Relaxed structures from a DFT study of interstitial O in amorphous In-Ga-Zn oxide (In:Ga:Zn = 1:4:1)

They can include metastable forms and reference structures, such as a clean host or a free molecule. Learned potentials proposed many of the starting structures, and made any amorphous part.

A periodic cell (Ga48In12O103Zn12), relaxed in r2SCAN:
175
Lattice="12.8 0 0 0 12.8 0 0 0 12.8" pbc="T T T"
O 8.631 12.724 0.124
O 5.497 0.111 0.232
O 0.062 3.947 0.244
O 7.415 4.674 0.243
Zn 11.957 5.689 0.242
O 2.702 5.958 0.346
O 11.102 10.77 0.276
O 4.847 3.885 0.357
O 8.475 9.878 0.356
Ga 5.367 1.986 0.534
O 11.758 1.275 0.583
O 9.532 3.01 0.624
Ga 1.699 10.72 0.568
In 7.009 11.414 0.634
Zn 1.703 7.629 0.859
Ga 2.678 0.834 1.177
O 10.298 5.614 1.16
Zn 8.742 1.38 1.307
Zn 1.44 4.64 1.348
O 10.827 8.406 1.328
Ga 4.327 8.831 1.335
O 7.908 6.941 1.471
Ga 9.851 10.042 1.617
O 2.906 11.88 1.602
O 6.834 2.202 1.703
O 2.562 9.211 1.65
In 4.234 5.384 1.75
O 0.377 6.465 1.759
O 5.739 9.993 1.771
O 4.121 1.681 2
Ga 10.108 4.032 2.049
Ga 7.107 4.094 1.984
O 4.994 7.27 2.023
O 1.482 1.876 2.107
Ga 9.618 7.186 2.056
Ga 12.463 1.793 2.203
O 0.547 11.133 2.344
Zn 6.79 8.066 2.491
O 7.162 12.107 2.64
O 11.657 3.357 2.813
O 2.635 4.42 2.885
O 8.814 8.915 2.936
O 10.137 11.347 2.933
O 8.579 4.161 3.091
O 5.686 4.581 3.062
In 5.694 0.952 3.244
O 9.361 1.25 3.163
Ga 2.139 11.494 3.24
Ga 12.407 6.983 3.342
Ga 11.9 11.489 3.418
O 12.116 0.623 3.623
Ga 6.093 10.666 3.591
O 10.566 6.659 3.651
In 2.658 2.401 3.911
O 0.134 8.645 3.905
Ga 8.498 12.511 3.97
O 4.936 11.996 4.125
O 6.158 8.874 4.157
O 3.11 7.319 4.382
O 2.837 10.241 4.372
O 2.208 0.151 4.484
Ga 10.675 1.302 4.515
Zn 8.346 2.837 4.482
Zn 12.312 4.074 4.499
Zn 2.293 5.555 4.502
Ga 1.913 8.681 4.529
O 4.66 2.352 4.643
O 7.258 1.162 4.671
O 0.353 5.872 4.668
Ga 8.804 9.446 4.682
Ga 5.234 4.253 4.857
O 7.695 10.964 4.873
O 1.005 2.945 5.08
O 12.648 11.167 5.095
O 10.366 2.943 5.224
O 10.483 9.84 5.296
Ga 9.925 6.764 5.387
In 4.944 7.773 5.382
O 9.737 0.04 5.523
O 5.938 5.948 5.579
O 8.457 7.841 5.645
O 3.541 4.571 5.695
Ga 12.2 9.262 5.676
O 6.8 3.559 5.769
In 3.757 11.56 5.828
Ga 0.89 12.55 5.775
O 9.163 5.223 6.056
O 1.121 8.702 6.25
O 11.396 7.442 6.283
In 6.035 1.609 6.371
O 5.342 10.29 6.415
Ga 7.345 5.196 6.508
O 12.069 4.459 6.586
O 0.021 0.931 6.818
Ga 12.718 6.217 6.773
Zn 10.34 11.03 6.841
O 4.361 0.43 6.939
Ga 0.378 2.761 6.857
Ga 10.264 3.878 6.901
Ga 7.013 11.064 6.879
O 1.932 11.531 6.959
O 3.82 8.282 7.104
O 7.318 0.051 7.223
Ga 9.055 0.627 7.246
O 1.729 6.227 7.217
O 8.565 10.065 7.24
O 8.879 2.543 7.27
Ga 2.965 4.818 7.439
Ga 8.048 8.326 7.443
Ga 2.114 8.008 7.661
O 11.961 9.994 7.658
O 6.334 7.827 7.777
O 1.789 3.402 7.916
Ga 5.129 9.257 8.084
O 10.283 12.455 8.146
Ga 0.86 10.724 8.223
O 11.709 2.588 8.292
O 7.322 5.315 8.345
O 5.716 2.169 8.462
O 10.16 4.807 8.575
O 12.474 7.027 8.622
O 9.21 7.495 8.581
O 6.373 10.562 8.647
Ga 4.339 0.868 8.693
O 8.815 2.103 8.7
O 3.987 5.322 8.826
In 11.027 8.468 8.788
Zn 5.668 6.21 8.906
O 1.729 9.285 8.961
In 11.88 0.616 9.056
Ga 8.81 5.811 9.33
Ga 11.37 3.89 9.549
O 0.538 12.004 9.48
O 2.863 1.52 9.598
Ga 7.113 2.165 9.66
Ga 1.467 3.129 9.742
O 4.54 8.781 9.777
O 0.231 4.59 9.934
Ga 6.679 11.682 10.022
O 4.907 12.522 10.013
Ga 0.413 6.41 10.189
O 7.571 0.524 10.328
O 2.121 7.034 10.384
O 8.458 11.018 10.478
O 0.354 1.879 10.65
O 10.445 9.014 10.728
O 7.659 3.528 10.751
In 2.676 9.059 10.858
Zn 1.619 12.795 10.898
O 10.883 0.188 10.994
O 2.661 3.791 11.015
O 5.579 5.789 10.977
Ga 3.677 2.3 11.093
O 10.696 3.357 11.148
In 3.499 5.71 11.115
O 9.044 5.778 11.145
O 7.365 8.203 11.197
Ga 5.676 8.915 11.225
Ga 9.097 12.627 11.155
O 5.477 2.365 11.328
Ga 8.754 9.462 11.36
O 12.221 6.909 11.626
O 5.944 10.752 11.6
Ga 6.136 4.19 11.729
O 2.933 11.007 11.693
Ga 4.429 12.067 11.774
Ga 9.059 4.034 11.932
Ga 12.116 2.588 12.082
O 3.057 0.932 12.177
O 4.275 8.425 12.309
In 11.788 8.868 12.325
Zn 7.758 6.659 12.393
O 1.051 9.162 12.375
O 0.76 12.166 12.542
Ga 11.756 12.366 12.551

A periodic cell (Ga48In12O103Zn12), relaxed in HSE06:
175
Lattice="12.8 0 0 0 12.8 0 0 0 12.8" pbc="T T T"
O 8.59 12.734 0.086
O 5.464 0.09 0.248
O 7.42 4.683 0.249
O 0.042 3.937 0.29
Zn 11.952 5.694 0.259
O 11.086 10.771 0.271
O 4.877 3.903 0.419
O 2.718 5.956 0.355
O 8.467 9.901 0.363
Ga 5.35 1.973 0.54
O 11.773 1.272 0.555
O 9.536 3.015 0.611
Ga 1.705 10.71 0.556
In 6.994 11.419 0.633
Zn 1.704 7.63 0.849
Ga 2.679 0.826 1.18
O 10.309 5.614 1.198
Zn 8.709 1.393 1.264
Zn 1.455 4.663 1.336
O 10.818 8.411 1.322
Ga 4.331 8.831 1.326
O 7.922 6.972 1.454
O 2.569 9.212 1.632
Ga 9.845 10.039 1.616
O 2.881 11.878 1.606
O 6.812 2.195 1.702
In 4.238 5.394 1.77
O 0.38 6.476 1.765
O 5.74 9.987 1.776
O 4.117 1.665 2.009
Ga 10.089 4.022 2.048
Ga 7.074 4.084 1.974
O 4.986 7.275 2.026
O 1.487 1.873 2.106
Ga 9.62 7.191 2.064
Ga 12.472 1.796 2.169
O 0.535 11.117 2.354
Zn 6.788 8.076 2.481
O 7.146 12.103 2.634
O 11.611 3.307 2.849
O 2.643 4.419 2.888
O 8.821 8.911 2.947
O 10.135 11.327 2.942
O 9.332 1.236 3.106
O 8.553 4.146 3.07
O 5.687 4.593 3.086
In 5.691 0.945 3.248
Ga 2.121 11.492 3.241
Ga 12.41 6.981 3.35
Ga 11.896 11.497 3.422
O 12.106 0.625 3.581
Ga 6.09 10.662 3.597
O 10.571 6.68 3.661
In 2.664 2.396 3.9
O 0.141 8.635 3.922
Ga 8.502 12.498 3.93
O 4.944 11.999 4.135
O 6.146 8.873 4.16
Ga 10.656 1.336 4.415
O 3.105 7.333 4.392
O 2.834 10.252 4.372
O 2.199 0.145 4.482
Zn 8.316 2.848 4.478
Zn 12.368 4.069 4.475
Zn 2.306 5.56 4.501
Ga 1.916 8.697 4.536
O 4.654 2.355 4.644
O 7.251 1.168 4.662
O 0.364 5.863 4.655
Ga 8.814 9.456 4.684
Ga 5.234 4.251 4.871
O 7.7 10.964 4.862
O 1.033 2.935 5.084
O 12.639 11.167 5.097
O 10.276 2.905 5.233
O 10.483 9.823 5.336
O 9.762 0.041 5.43
Ga 9.931 6.78 5.393
In 4.939 7.764 5.364
O 5.938 5.954 5.589
O 3.552 4.589 5.708
O 8.469 7.855 5.659
Ga 12.204 9.255 5.676
O 6.794 3.556 5.799
In 3.759 11.569 5.827
Ga 0.891 12.537 5.777
O 9.153 5.236 6.046
O 11.419 7.423 6.277
O 1.131 8.736 6.255
In 6.031 1.6 6.365
O 5.341 10.308 6.417
Ga 7.34 5.204 6.51
O 12.062 4.431 6.551
O 0.04 0.927 6.813
Ga 12.707 6.191 6.797
Ga 0.398 2.745 6.859
Ga 10.251 3.889 6.863
Zn 10.338 10.979 6.907
Ga 7.008 11.086 6.879
O 4.38 0.425 6.952
O 1.938 11.522 6.957
Ga 9.099 0.623 7.089
O 3.843 8.277 7.094
O 7.36 0.074 7.187
O 1.719 6.242 7.215
O 8.544 10.077 7.249
O 8.975 2.481 7.375
Ga 2.962 4.835 7.442
Ga 8.057 8.335 7.452
Ga 2.132 8.021 7.639
O 11.961 9.975 7.698
O 6.356 7.837 7.818
O 1.784 3.429 7.92
Ga 5.143 9.261 8.079
O 10.269 12.498 8.098
Ga 0.872 10.718 8.227
O 11.789 2.578 8.321
O 7.342 5.32 8.343
O 5.756 2.154 8.462
O 10.201 4.828 8.535
O 12.463 7.005 8.641
O 9.234 7.505 8.575
O 6.353 10.601 8.633
Ga 4.361 0.878 8.705
O 8.912 2.301 8.803
O 3.978 5.346 8.823
In 11.047 8.454 8.835
Zn 5.68 6.192 8.925
In 11.865 0.609 9.041
O 1.739 9.274 8.958
Ga 8.843 5.814 9.301
Ga 11.36 3.878 9.537
O 0.531 12.016 9.457
O 2.878 1.543 9.581
Ga 7.189 2.166 9.611
Ga 1.454 3.14 9.739
O 4.54 8.812 9.775
O 0.215 4.587 9.956
Ga 6.668 11.684 10.027
O 4.894 12.524 10.025
Ga 0.411 6.403 10.21
O 7.571 0.511 10.283
O 2.114 7.028 10.424
O 8.449 11.007 10.473
O 0.376 1.882 10.672
O 10.442 9.011 10.75
O 7.621 3.466 10.815
Zn 1.577 0.017 10.902
In 2.682 9.052 10.857
O 10.873 0.165 10.972
O 2.652 3.795 11.017
O 5.558 5.753 10.984
Ga 3.642 2.29 11.102
O 10.702 3.363 11.144
In 3.493 5.701 11.12
O 9.03 5.746 11.116
Ga 9.084 12.622 11.129
O 7.363 8.21 11.211
Ga 5.676 8.923 11.221
O 5.421 2.36 11.396
Ga 8.748 9.469 11.376
O 12.212 6.913 11.636
O 5.943 10.755 11.599
O 2.937 10.982 11.708
Ga 6.121 4.17 11.761
Ga 4.416 12.059 11.774
Ga 9.047 4.016 11.917
Ga 12.123 2.603 12.075
O 3.024 0.921 12.178
O 4.285 8.423 12.302
In 11.787 8.873 12.338
Zn 7.764 6.645 12.383
O 1.044 9.155 12.368
O 0.74 12.128 12.525
Ga 11.745 12.358 12.533

A periodic cell (Ga48In12O103Zn12, charge -1, net moment 1 μB), relaxed in r2SCAN:
175
Lattice="12.8 0 0 0 12.8 0 0 0 12.8" pbc="T T T"
O 5.493 0.107 0.235
O 0.076 3.965 0.203
O 8.641 12.747 0.157
O 7.383 4.678 0.285
Zn 11.924 5.674 0.276
O 2.705 5.959 0.332
O 11.111 10.781 0.257
O 4.808 3.869 0.356
O 8.477 9.893 0.361
O 11.728 1.29 0.549
Ga 5.333 1.979 0.535
O 9.48 3.014 0.649
Ga 1.686 10.718 0.575
In 7.014 11.424 0.644
Zn 1.697 7.624 0.843
Ga 2.626 0.812 1.152
O 10.261 5.612 1.189
Zn 1.438 4.642 1.331
O 10.819 8.422 1.324
Ga 4.332 8.833 1.329
Zn 8.732 1.379 1.38
O 7.907 6.963 1.47
O 2.565 9.2 1.636
Ga 9.855 10.062 1.614
O 2.903 11.87 1.6
O 6.801 2.185 1.714
In 4.227 5.387 1.748
O 0.37 6.472 1.747
O 5.749 9.99 1.772
O 4.079 1.656 1.994
Ga 7.102 4.063 2.026
O 4.994 7.271 2.018
O 1.448 1.875 2.074
Ga 10.068 4.027 2.079
Ga 9.613 7.21 2.067
Ga 12.425 1.787 2.177
O 0.554 11.096 2.339
Zn 6.785 8.069 2.499
O 7.187 12.106 2.648
O 11.662 3.38 2.743
O 2.634 4.422 2.862
O 8.811 8.93 2.938
O 10.146 11.38 2.899
O 5.665 4.57 3.067
In 5.651 0.929 3.241
O 8.56 4.094 3.172
Ga 2.143 11.471 3.241
O 9.354 1.349 3.276
Ga 12.414 6.98 3.343
Ga 11.906 11.495 3.41
O 12.104 0.604 3.571
Ga 6.116 10.657 3.599
O 10.571 6.691 3.65
In 2.672 2.369 3.857
O 0.138 8.643 3.911
Ga 8.496 12.528 4.017
O 4.91 11.957 4.092
O 6.149 8.867 4.164
Zn 12.446 4.06 4.409
O 3.096 7.292 4.379
O 2.84 10.215 4.37
O 2.211 0.133 4.469
Zn 2.266 5.511 4.518
Ga 1.911 8.66 4.538
Ga 10.723 1.295 4.588
O 4.635 2.355 4.636
Zn 8.25 2.779 4.609
O 0.339 5.856 4.643
O 7.169 1.096 4.672
Ga 8.817 9.436 4.693
Ga 5.204 4.264 4.871
O 7.699 10.947 4.879
O 1.181 3.053 5.102
O 12.667 11.185 5.09
O 10.499 9.866 5.258
O 11.285 2.793 5.422
Ga 9.961 6.749 5.396
In 4.939 7.726 5.362
O 6.017 5.965 5.516
O 9.759 12.787 5.499
O 8.483 7.821 5.644
O 3.577 4.678 5.738
Ga 12.202 9.284 5.679
O 6.681 3.555 5.827
In 3.777 11.525 5.824
Ga 0.935 12.539 5.799
O 9.216 5.166 5.969
O 11.398 7.485 6.305
O 1.121 8.716 6.258
In 6.009 1.586 6.398
O 5.386 10.322 6.44
O 8.999 2.512 6.478
Ga 7.391 5.164 6.469
Ga 0.281 2.784 6.768
Ga 10.325 3.797 6.835
O 12.106 4.575 6.809
Zn 10.326 11.138 6.755
O 4.333 0.41 6.936
O 0.166 0.914 6.911
Ga 12.689 6.281 6.925
Ga 7.068 11.077 6.901
O 1.964 11.484 6.964
O 3.838 8.321 7.07
O 7.333 0.06 7.225
O 8.605 10.039 7.231
Ga 9.036 0.824 7.284
O 1.717 6.272 7.277
Ga 8.045 8.307 7.431
Ga 2.914 4.818 7.459
O 11.953 10.042 7.64
Ga 2.147 8.042 7.653
O 6.331 7.821 7.776
O 1.748 3.403 7.897
Ga 5.155 9.269 8.074
O 10.259 12.52 8.097
Ga 0.861 10.722 8.227
O 11.664 2.559 8.292
O 7.312 5.321 8.305
O 5.666 2.148 8.491
O 10.046 4.701 8.551
O 9.205 7.474 8.575
Ga 4.304 0.836 8.692
O 12.417 7.099 8.697
O 6.435 10.529 8.671
O 8.733 1.993 8.795
O 3.959 5.345 8.835
In 10.969 8.551 8.761
Zn 5.66 6.187 8.879
In 11.889 0.596 9.017
O 1.742 9.29 8.964
Ga 8.791 5.788 9.321
Ga 11.324 3.881 9.517
O 0.522 11.971 9.509
O 2.832 1.48 9.598
Ga 7.062 2.166 9.697
Ga 1.415 3.142 9.703
O 4.534 8.801 9.763
O 0.177 4.605 9.93
Ga 6.684 11.677 10.03
O 4.9 12.489 10.003
Ga 0.372 6.42 10.227
O 7.537 0.527 10.393
O 2.084 7.041 10.421
O 8.467 11.041 10.501
O 0.344 1.883 10.639
O 10.427 9.021 10.728
O 7.619 3.543 10.776
Zn 1.618 0.009 10.885
In 2.672 9.062 10.862
O 10.883 0.183 10.978
O 2.632 3.79 10.972
O 5.565 5.787 10.979
Ga 3.649 2.303 11.066
In 3.481 5.705 11.091
O 9.016 5.771 11.144
O 10.677 3.376 11.153
O 7.362 8.209 11.204
Ga 5.673 8.918 11.212
Ga 9.099 12.653 11.181
O 5.449 2.364 11.325
Ga 8.745 9.473 11.368
O 5.947 10.751 11.609
O 12.197 6.909 11.674
O 2.928 11.007 11.696
Ga 6.111 4.197 11.758
Ga 4.427 12.062 11.773
Ga 9.037 4.027 11.939
Ga 12.111 2.607 12.058
O 3.068 0.933 12.171
O 4.278 8.43 12.301
In 11.777 8.874 12.32
Zn 7.75 6.656 12.4
O 1.039 9.177 12.37
Ga 11.764 12.378 12.529
O 0.777 12.207 12.565

A periodic cell (Ga48In12O103Zn12, charge -1, net moment 1 μB), relaxed in HSE06:
175
Lattice="12.8 0 0 0 12.8 0 0 0 12.8" pbc="T T T"
O 5.485 0.102 0.23
O 0.073 3.971 0.214
O 8.618 12.756 0.152
O 7.381 4.678 0.287
Zn 11.921 5.685 0.292
O 2.728 5.957 0.326
O 11.109 10.787 0.256
O 4.821 3.86 0.368
O 8.474 9.92 0.373
O 11.751 1.288 0.535
Ga 5.331 1.97 0.537
O 9.475 3.015 0.639
Ga 1.706 10.718 0.558
In 7.006 11.432 0.654
Zn 1.707 7.63 0.824
Ga 2.633 0.815 1.153
O 10.266 5.613 1.214
Zn 1.449 4.671 1.319
O 10.806 8.43 1.316
Ga 4.342 8.829 1.316
Zn 8.716 1.385 1.381
O 7.919 6.978 1.464
O 2.579 9.206 1.611
Ga 9.855 10.064 1.619
O 2.892 11.876 1.599
O 6.789 2.182 1.718
In 4.237 5.381 1.742
O 0.376 6.494 1.737
O 5.753 9.986 1.775
O 4.085 1.647 1.993
Ga 7.092 4.056 2.022
O 4.99 7.265 2.006
O 1.451 1.861 2.084
Ga 10.06 4.019 2.072
Ga 9.614 7.218 2.076
Ga 12.427 1.778 2.17
O 0.555 11.091 2.344
Zn 6.783 8.072 2.495
O 11.638 3.35 2.745
O 7.173 12.112 2.653
O 2.649 4.419 2.849
O 8.809 8.926 2.946
O 10.156 11.355 2.913
O 5.666 4.577 3.07
In 5.635 0.926 3.249
O 8.552 4.077 3.158
Ga 2.138 11.476 3.237
O 9.338 1.338 3.28
Ga 12.421 6.974 3.342
Ga 11.912 11.491 3.412
O 12.087 0.599 3.557
Ga 6.112 10.654 3.601
O 10.577 6.714 3.655
In 2.666 2.372 3.855
O 0.143 8.629 3.928
Ga 8.472 12.536 4.027
O 4.91 11.955 4.094
O 6.127 8.866 4.165
Zn 12.454 4.033 4.4
O 3.088 7.306 4.385
O 2.836 10.228 4.367
O 2.204 0.129 4.468
Zn 2.268 5.517 4.497
Ga 1.911 8.676 4.542
Ga 10.716 1.293 4.578
O 4.619 2.362 4.629
Zn 8.24 2.773 4.604
O 0.345 5.82 4.59
O 7.144 1.1 4.67
Ga 8.825 9.444 4.692
Ga 5.195 4.264 4.87
O 7.694 10.942 4.872
O 1.188 3.035 5.106
O 12.655 11.185 5.099
In 4.931 7.712 5.343
O 10.501 9.847 5.284
O 11.301 2.772 5.434
Ga 9.974 6.762 5.398
O 6.014 5.966 5.52
O 9.747 12.791 5.489
O 3.572 4.694 5.737
O 8.498 7.832 5.653
Ga 12.205 9.272 5.686
O 6.664 3.556 5.832
In 3.777 11.532 5.818
Ga 0.937 12.528 5.801
O 9.217 5.18 5.962
O 11.427 7.466 6.3
O 1.137 8.755 6.263
In 6.005 1.59 6.401
O 9 2.519 6.46
Ga 7.392 5.163 6.459
O 5.376 10.342 6.455
Ga 0.28 2.769 6.765
Ga 10.32 3.802 6.808
O 12.1 4.568 6.809
Zn 10.322 11.134 6.76
O 4.341 0.413 6.932
O 0.178 0.904 6.912
Ga 7.06 11.089 6.906
Ga 12.662 6.268 7.002
O 1.972 11.482 6.964
O 3.865 8.3 7.065
O 7.337 0.073 7.203
O 8.591 10.05 7.228
Ga 9.036 0.836 7.255
O 1.696 6.291 7.289
Ga 8.059 8.316 7.434
Ga 2.899 4.833 7.451
Ga 2.167 8.055 7.63
O 11.952 10.029 7.667
O 6.356 7.832 7.808
O 1.74 3.418 7.898
Ga 5.17 9.268 8.071
O 10.259 12.543 8.076
Ga 0.871 10.715 8.225
O 11.698 2.543 8.312
O 7.328 5.334 8.291
O 5.668 2.135 8.495
O 10.044 4.673 8.543
O 9.23 7.482 8.569
Ga 4.305 0.827 8.689
O 12.382 7.09 8.739
O 6.433 10.547 8.669
O 8.724 1.976 8.817
O 3.945 5.369 8.818
In 10.973 8.569 8.806
Zn 5.665 6.172 8.873
In 11.885 0.582 9.004
O 1.754 9.282 8.958
Ga 8.811 5.792 9.299
Ga 11.328 3.869 9.512
O 0.524 11.977 9.491
O 2.839 1.479 9.592
Ga 7.034 2.148 9.726
Ga 1.41 3.153 9.699
O 4.537 8.83 9.762
O 0.171 4.612 9.934
Ga 6.688 11.672 10.039
O 4.902 12.492 10.006
Ga 0.368 6.423 10.256
O 7.549 0.513 10.379
O 2.077 7.042 10.454
O 8.47 11.035 10.508
O 0.361 1.894 10.651
O 7.606 3.521 10.79
O 10.426 9.025 10.756
Zn 1.597 0.042 10.877
In 2.68 9.063 10.856
O 10.881 0.169 10.972
O 2.644 3.791 10.953
O 5.545 5.76 10.97
Ga 3.644 2.298 11.06
In 3.476 5.702 11.078
O 9.007 5.75 11.124
O 10.685 3.374 11.15
O 7.364 8.219 11.224
Ga 5.677 8.929 11.207
Ga 9.099 12.642 11.19
O 5.439 2.363 11.33
Ga 8.742 9.48 11.391
O 5.954 10.756 11.612
O 12.191 6.923 11.69
O 2.943 10.993 11.705
Ga 6.109 4.195 11.769
Ga 4.427 12.059 11.767
Ga 9.034 4.011 11.922
Ga 12.122 2.618 12.059
O 3.064 0.941 12.174
O 4.288 8.434 12.29
In 11.783 8.886 12.338
Zn 7.769 6.649 12.399
O 1.039 9.182 12.358
O 0.778 12.189 12.546
Ga 11.772 12.374 12.519

A periodic cell (Ga48In12O103Zn12, charge -1, net moment 1 μB), relaxed in HSE06:
175
Lattice="12.8 0 0 0 12.8 0 0 0 12.8" pbc="T T T"
O 1.056 9.211 0.086
O 5.315 0.034 0.186
O 7.498 4.652 0.22
Zn 11.98 5.629 0.322
O 11.088 10.826 0.258
O 0.06 3.871 0.404
O 8.367 9.992 0.44
O 2.787 5.941 0.455
O 11.722 1.298 0.59
Ga 5.296 1.904 0.579
O 9.533 2.988 0.59
In 6.886 11.476 0.602
O 5.119 3.909 0.657
Ga 1.155 10.845 0.892
Zn 1.704 7.569 1.03
Ga 2.602 0.756 1.188
O 10.296 5.559 1.21
Zn 8.681 1.388 1.262
O 10.801 8.465 1.277
Zn 1.498 4.628 1.405
Ga 4.312 8.841 1.378
O 8 6.886 1.501
Ga 9.855 10.089 1.517
O 6.776 2.104 1.716
O 5.3 7.29 1.702
O 2.631 11.782 1.667
O 0.375 6.364 1.829
O 5.625 10.101 1.752
Ga 6.933 4.005 1.921
In 4.29 5.455 1.861
O 4.051 1.58 2.015
Ga 10.011 3.97 2.065
Ga 9.761 7.164 2.057
Ga 12.403 1.746 2.245
O 1.425 1.809 2.165
O 2.684 8.762 2.211
Zn 6.911 8.067 2.499
O 0.338 11.146 2.551
O 7.084 12.154 2.612
O 2.696 4.408 2.946
O 8.756 8.795 2.891
O 9.983 11.28 2.941
O 11.482 3.227 2.992
O 8.452 4.092 3.033
O 9.32 1.209 3.082
O 5.706 4.655 3.172
In 5.66 0.972 3.294
Ga 12.503 6.949 3.436
Ga 1.955 11.596 3.422
Ga 6.05 10.704 3.556
O 11.995 0.589 3.662
O 10.651 6.611 3.656
Ga 11.674 11.425 3.71
O 0.27 8.624 3.838
In 2.651 2.412 3.927
Ga 8.435 12.543 3.93
O 6.11 8.884 4.017
Ga 2.172 8.67 4.154
O 4.973 12.043 4.219
Ga 10.564 1.395 4.444
O 3.347 7.271 4.439
O 2.84 10.367 4.402
Zn 12.399 4.118 4.478
O 2.181 0.273 4.554
O 4.663 2.399 4.644
Zn 8.239 2.978 4.587
Zn 2.411 5.586 4.601
Ga 8.987 9.545 4.584
O 7.252 1.224 4.657
O 0.483 5.819 4.669
O 7.711 10.925 4.774
Ga 5.256 4.28 4.951
O 1.01 2.946 5.11
O 10.733 9.97 5.054
O 12.781 11.27 5.197
Ga 10.037 6.695 5.412
O 9.718 0.03 5.461
O 10.066 2.801 5.468
In 5.164 7.8 5.463
O 8.728 7.952 5.547
O 6.025 5.94 5.573
Ga 12.42 9.23 5.657
O 3.592 4.58 5.836
O 6.803 3.589 5.916
In 3.78 11.575 5.911
Ga 0.945 12.667 5.926
O 11.565 7.438 6.141
O 1.362 8.742 6.062
O 9.153 5.249 6.177
In 6.037 1.605 6.361
O 5.354 10.292 6.387
O 11.98 4.471 6.546
Ga 7.332 5.277 6.647
Ga 7.052 11.043 6.79
Zn 10.512 11.094 6.794
O 0.057 1.055 6.938
Ga 0.347 2.88 6.878
Ga 12.692 6.199 6.93
O 4.371 0.499 6.973
O 1.993 11.636 7.046
O 7.327 0.031 7.119
Ga 10.136 3.739 7.104
O 8.723 10.209 7.094
Ga 9.05 0.684 7.161
O 4.038 8.09 7.167
O 1.721 6.292 7.294
O 6.587 8.012 7.304
Ga 8.321 8.446 7.321
Ga 2.963 4.893 7.542
Ga 2.277 8.087 7.477
O 12.066 9.974 7.581
O 8.751 2.414 7.835
O 1.723 3.51 7.97
Ga 5.313 9.146 8.076
O 10.319 12.564 8.075
O 11.59 2.703 8.314
Ga 0.934 10.707 8.287
O 5.829 2.258 8.419
O 7.281 5.569 8.467
O 9.392 7.652 8.548
O 6.446 10.543 8.59
Ga 4.428 1.022 8.71
O 10.09 4.829 8.664
O 12.305 6.924 8.67
O 2.142 9.399 8.768
In 11.899 0.707 9.016
O 3.955 5.308 8.975
In 11.235 8.676 9.1
Zn 5.595 6.343 9.17
Ga 7.469 2.291 9.273
Ga 8.873 6.037 9.334
O 0.517 12.087 9.411
O 2.942 1.669 9.577
Ga 11.403 4.021 9.602
O 4.983 8.232 9.672
Ga 1.476 3.202 9.794
O 7.782 0.584 9.913
Ga 6.722 11.741 9.905
O 0.258 4.667 10.009
O 5.042 12.646 9.971
Ga 0.369 6.524 10.241
O 0.007 9.27 10.379
O 8.391 11.043 10.536
O 0.319 1.949 10.626
O 2.07 7.113 10.553
O 7.682 3.403 10.723
O 10.832 0.255 10.949
O 10.155 8.835 10.912
In 2.123 9.198 10.912
Zn 1.603 12.662 10.89
O 8.982 5.798 11.139
Ga 9.051 12.691 11.066
Ga 3.58 2.3 11.179
O 10.735 3.437 11.182
O 2.61 3.826 11.153
O 5.532 5.706 11.17
In 3.448 5.751 11.167
O 2.858 11.134 11.234
Ga 5.505 8.895 11.279
O 5.349 2.382 11.516
O 7.209 8.227 11.45
Ga 8.577 9.479 11.465
O 5.879 10.739 11.485
Ga 4.403 11.99 11.607
O 12.223 6.859 11.75
Ga 6.16 4.089 11.765
Ga 9.06 4.041 11.895
Ga 12.131 2.617 12.105
O 2.891 0.943 12.197
In 11.797 8.894 12.209
O 4.008 8.692 12.324
Zn 7.631 6.593 12.373
O 0.639 12.182 12.549
Ga 11.644 12.44 12.496
O 8.438 0.03 12.78
